Relaxed structures from a DFT study of Ni on Al's site in AlN (P63mc)

They can include metastable forms and reference structures, such as a clean host or a free molecule. Learned potentials proposed many of the starting structures, and made any amorphous part.

A periodic cell (Al79N80Ni, charge -1, net moment 2 μB), relaxed in HSE06:
160
Lattice="-12.4285 0 0 6.2142 -5.3817 9.9579 -1.5536 13.4542 0" pbc="T T T"
Al -12.426 1.811 0.001
Al -9.324 1.81 0
Al -7.758 4.491 -0.001
Al -1.56 4.492 0
Al -12.428 7.175 0
Al -9.317 7.168 0.001
Al -3.111 7.172 -0.001
Al -10.873 9.865 0.002
Al -1.553 9.868 0.002
Al -9.328 12.546 -0.001
Al -3.097 12.549 -0.001
Al -6.213 12.558 0.002
N -7.764 -0.898 1.905
N -4.659 -0.896 1.903
N -1.555 -0.897 1.905
N -9.317 1.801 1.906
N -6.213 1.792 1.9
N -3.106 1.794 1.901
N -0.003 1.802 1.907
N -10.874 4.485 1.901
N -7.762 4.487 1.901
N -4.66 4.483 1.898
N -1.556 4.487 1.902
N -9.318 7.17 1.902
N -6.211 7.176 1.897
N -3.109 7.171 1.901
N 0.001 7.172 1.903
N -10.872 9.856 1.907
N -7.766 9.865 1.9
N -4.66 9.866 1.9
N -1.554 9.857 1.907
N -10.873 -0.898 2.014
Al -10.874 0.89 2.489
Al -7.772 0.894 2.486
Al -4.66 0.896 2.489
Al -1.548 0.895 2.487
Al -9.319 3.588 2.488
Al -6.213 3.585 2.487
Al -3.106 3.587 2.488
Al 0 3.589 2.49
Al -10.874 6.278 2.489
Al -7.763 6.279 2.491
Al -4.661 6.277 2.49
Al -1.554 6.279 2.49
Al -9.321 8.968 2.487
Al -6.212 8.97 2.488
Al -3.105 8.969 2.487
Al 0.001 8.971 2.49
Al -10.883 11.66 2.486
Al -7.769 11.661 2.487
Al -4.657 11.662 2.487
Al -1.543 11.661 2.486
N -9.308 -1.802 4.403
N -6.211 -1.793 4.388
N -3.109 -1.792 4.388
N -0.011 -1.802 4.402
N -7.767 0.898 4.391
N -4.66 0.897 4.391
N -1.553 0.898 4.392
N 1.554 0.912 4.403
N -9.32 3.592 4.389
N -6.213 3.585 4.384
N -3.106 3.587 4.388
N -0.001 3.594 4.393
N -7.763 6.279 4.389
N -4.662 6.277 4.388
N -1.553 6.279 4.39
N 1.554 6.278 4.389
N -9.319 8.966 4.386
N -6.213 8.968 4.387
N -3.108 8.966 4.386
N 0.001 8.967 4.394
Al -7.766 -0.899 4.979
Al -4.66 -0.899 4.98
Al -1.554 -0.899 4.979
Al 1.555 -0.898 4.953
Al -9.32 1.797 4.98
Al -6.214 1.793 4.979
Al -3.106 1.794 4.979
Al 0.001 1.797 4.98
Al -7.764 4.485 4.978
Al -4.661 4.483 4.978
Al -1.555 4.487 4.982
Al 1.556 4.486 4.982
Al -9.318 7.175 4.979
Al -6.213 7.177 4.992
Al -3.108 7.175 4.979
Al 0.001 7.175 4.981
Al -7.768 9.866 4.975
Al -4.658 9.867 4.976
Al -1.556 9.864 4.98
Al 1.557 9.864 4.98
N -6.221 -3.583 6.866
N -3.098 -3.582 6.867
N 0.001 -3.592 6.882
N 3.108 -3.592 6.882
N -7.766 -0.894 6.88
N -4.659 -0.899 6.881
N -1.553 -0.894 6.88
N 1.554 -0.898 6.87
N -6.212 1.791 6.879
N -3.106 1.792 6.879
N 0 1.797 6.882
N 3.11 1.795 6.88
N -7.764 4.477 6.868
N -4.661 4.475 6.868
N -1.555 4.485 6.882
N 1.557 4.486 6.882
N -9.322 7.177 6.871
N -6.212 7.179 6.889
N -3.103 7.176 6.871
N 0.001 7.173 6.879
Al -6.215 -1.795 7.473
Al -3.104 -1.795 7.473
Al 0.002 -1.795 7.46
Al 3.107 -1.794 7.461
Al -7.767 0.898 7.469
Al -4.66 0.895 7.47
Al -1.552 0.898 7.469
Al 1.555 0.895 7.46
Al -6.213 3.588 7.471
Al -3.111 3.588 7.475
Al 0.001 3.591 7.471
Al 3.113 3.589 7.475
Al -7.769 6.273 7.487
Al -4.656 6.271 7.487
Al -1.556 6.281 7.474
Al 1.558 6.282 7.474
Al -6.214 8.986 7.48
Al -3.111 8.967 7.47
Al 0.001 8.967 7.469
Al 3.112 8.967 7.471
N -4.662 -4.33 9.332
N -7.853 6.214 9.344
N -4.57 6.21 9.343
N -1.554 -4.483 9.37
N 1.554 -4.483 9.37
N 4.661 -4.481 9.371
N -6.23 -1.768 9.371
N -3.09 -1.768 9.371
N 0.003 -1.795 9.366
N 3.105 -1.793 9.366
N -4.659 0.896 9.37
N -1.545 0.899 9.369
N 1.552 0.892 9.365
N 4.657 0.901 9.37
N -6.213 3.577 9.369
N -3.098 3.567 9.372
N 0.003 3.59 9.37
N 3.1 3.571 9.372
N -1.54 6.281 9.372
N 1.543 6.283 9.371
Ni -6.21 7.204 9.942
Al -0.003 -3.591 9.955
Al 3.111 -3.589 9.955
Al -4.66 -0.9 9.955
Al 1.553 -0.9 9.954
Al 0.004 1.797 9.954
Al -1.557 4.486 9.955
Al 1.559 4.489 9.955
